Relaxed structures: Cu4TiTe4

Hydrostatic pressure was applied to Cu4TiTe4. The atoms and the lattice relaxed at each pressure.

Cu4TiTe4 (I-42m), at 2 GPa, relaxed in r2SCAN:
{"group": "I-42m", "cell": {"a": 5.887, "c": 11.951}, "sites": [["Cu", "4c", 0, 0.5, 0], ["Cu", "4e", 0, 0, 0.2364], ["Te", "8i", 0.2406, 0.2406, 0.6261], ["Ti", "2a", 0, 0, 0]]}

Cu4TiTe4 (I-42m), at 2 GPa, relaxed in PBEsol:
{"group": "I-42m", "cell": {"a": 5.813, "c": 11.857}, "sites": [["Cu", "4c", 0, 0.5, 0], ["Cu", "4e", 0, 0, 0.2352], ["Te", "8i", 0.2381, 0.2381, 0.6265], ["Ti", "2a", 0, 0, 0]]}

Cu4TiTe4 (I-42m), at 4 GPa, relaxed in r2SCAN:
{"group": "I-42m", "cell": {"a": 5.828, "c": 11.867}, "sites": [["Cu", "4c", 0, 0.5, 0], ["Cu", "4e", 0, 0, 0.2359], ["Te", "8i", 0.239, 0.239, 0.6265], ["Ti", "2a", 0, 0, 0]]}

Cu4TiTe4 (I-42m), at 4 GPa, relaxed in PBEsol:
{"group": "I-42m", "cell": {"a": 5.759, "c": 11.783}, "sites": [["Cu", "4c", 0, 0.5, 0], ["Cu", "4e", 0, 0, 0.2346], ["Te", "8i", 0.2366, 0.2366, 0.6268], ["Ti", "2a", 0, 0, 0]]}

Cu4TiTe4 (I-42m), at 8 GPa, relaxed in r2SCAN:
{"group": "I-42m", "cell": {"a": 5.728, "c": 11.731}, "sites": [["Cu", "4c", 0, 0.5, 0], ["Cu", "4e", 0, 0, 0.2348], ["Te", "8i", 0.2363, 0.2363, 0.6271], ["Ti", "2a", 0, 0, 0]]}

Cu4TiTe4 (I-42m), at 8 GPa, relaxed in PBEsol:
{"group": "I-42m", "cell": {"a": 5.663, "c": 11.667}, "sites": [["Cu", "4c", 0, 0.5, 0], ["Cu", "4e", 0, 0, 0.2333], ["Te", "8i", 0.234, 0.234, 0.6274], ["Ti", "2a", 0, 0, 0]]}
